Relaxed structures from a DFT study of one Cl atom on free-standing graphene with a single C vacancy

They can include metastable forms, forms that only their symmetry keeps from distorting, and reference structures, such as a clean host or a free molecule. Many lattices were held, and may come from another functional. Learned potentials proposed many of the starting structures, and made any amorphous part.

A sheet (71 C and 1 Cl atoms, net moment 1 μB), relaxed in r2SCAN+rVV10:
72
Lattice="14.7365 0 0 -7.3683 12.7622 0 0 0 14" pbc="T T F"
C 10.992 2.159 5.744
C 7.356 0.006 5.836
C 9.808 0.021 5.78
C 12.267 0.058 5.801
C 9.774 1.437 5.764
C 12.193 1.465 5.754
C 8.552 2.143 5.807
C 13.449 2.106 5.8
C -1.261 3.529 5.802
C 8.556 3.565 5.833
C 11.008 3.574 5.763
C 9.785 4.28 5.805
C 12.251 4.253 5.777
C -0.009 5.646 5.842
C -2.471 5.669 5.8
C -1.232 6.365 5.814
C 11.039 6.384 5.832
C -1.222 7.786 5.83
C 0.008 8.501 5.835
C 0.012 9.923 5.832
C 2.472 9.942 5.845
C 1.237 10.642 5.817
C 1.22 12.063 5.804
C 3.679 12.085 5.804
C -0.174 1.272 5.907
C 7.332 1.425 5.853
C 6.102 2.13 5.929
C 1.163 3.446 5.95
C 6.103 3.552 5.934
C -0.027 4.212 5.857
C 7.331 4.272 5.896
C 2.432 5.644 5.932
C 7.341 5.696 5.933
C 9.797 5.695 5.85
C 1.216 6.365 5.879
C 3.666 6.388 5.947
C 8.572 6.408 5.927
C -3.683 7.798 5.879
C 1.233 7.793 5.859
C 3.694 7.829 5.933
C -2.447 8.496 5.87
C 2.461 8.522 5.88
C -2.435 9.911 5.93
C -1.215 10.629 5.872
C 3.705 10.675 5.859
C -1.229 12.048 5.882
C 6.177 12.272 5.909
C 4.881 1.408 6.011
C 1.117 1.966 6.036
C 3.642 3.521 5.998
C 2.403 4.201 5.973
C 4.872 4.253 5.963
C 4.889 5.682 5.958
C 6.119 6.412 5.963
C 6.138 7.843 5.999
C 8.587 7.826 6.01
C -4.907 8.509 5.978
C 4.929 8.576 5.974
C 4.963 10.027 5.951
C 6.221 10.807 6.038
C -2.456 12.753 5.979
C 3.632 2.096 6.076
C 7.367 8.564 6.077
C -4.877 9.913 6.127
C -3.65 10.612 6.077
C -3.658 12.025 6.125
C 2.413 1.358 6.221
C 7.396 9.989 6.223
C -6.076 10.608 6.428
C -4.859 12.716 6.425
C -5.928 11.929 6.897
Cl -6.844 12.464 8.256

A sheet (71 C and 1 Cl atoms, net moment 1 μB), relaxed in r2SCAN+rVV10:
72
Lattice="14.7365 0 0 -7.3683 12.7622 0 0 0 14" pbc="T T F"
C 6.024 11.987 6.102
C 2.444 8.501 6.238
C 2.44 9.918 6.211
C 4.891 9.908 6.225
C 1.216 10.631 6.237
C 3.668 10.627 6.196
C 6.125 10.623 6.25
C 3.657 12.046 6.228
C 7.362 0 6.317
C 7.366 1.418 6.345
C 9.819 1.416 6.316
C 8.595 2.127 6.33
C -2.46 5.669 6.334
C 4.91 5.672 6.345
C 9.821 5.671 6.344
C -1.234 6.377 6.32
C 1.223 6.377 6.322
C 3.68 6.377 6.319
C 6.138 6.381 6.327
C 11.048 6.379 6.326
C -3.69 7.799 6.329
C -1.236 7.796 6.29
C 1.218 7.793 6.264
C 3.674 7.792 6.267
C 6.135 7.796 6.311
C -2.463 8.507 6.315
C -0.009 8.504 6.264
C 4.9 8.497 6.269
C -0.011 9.922 6.261
C -1.236 10.635 6.316
C 1.216 12.05 6.267
C 2.44 12.759 6.273
C 4.894 12.757 6.253
C 12.274 1.412 6.445
C 6.142 2.131 6.413
C 11.052 2.122 6.385
C 6.143 3.548 6.401
C 8.594 3.546 6.352
C 11.048 3.542 6.387
C 12.276 4.25 6.383
C 4.915 4.255 6.413
C 7.369 4.255 6.362
C 9.821 4.252 6.356
C -0.005 5.669 6.361
C 2.454 5.671 6.356
C 7.367 5.672 6.35
C 8.592 6.381 6.353
C 8.591 7.798 6.38
C 7.363 8.512 6.378
C 9.817 8.508 6.376
C -2.462 9.925 6.354
C 7.358 9.924 6.439
C -1.231 12.053 6.351
C 4.919 0.006 6.454
C 4.919 1.424 6.504
C -1.232 3.546 6.478
C 3.692 3.55 6.506
C 1.237 3.561 6.538
C -0.001 4.255 6.465
C 2.463 4.259 6.46
C -4.914 9.924 6.471
C -3.686 10.636 6.456
C -3.668 12.055 6.531
C 3.695 2.135 6.623
C 13.49 2.124 6.633
C 8.583 10.622 6.628
C 2.498 0.004 6.789
C 2.482 1.434 6.818
C 1.252 2.164 6.794
C 0.002 1.563 6.946
C -6.016 11.984 6.942
Cl 0.138 0.08 7.898
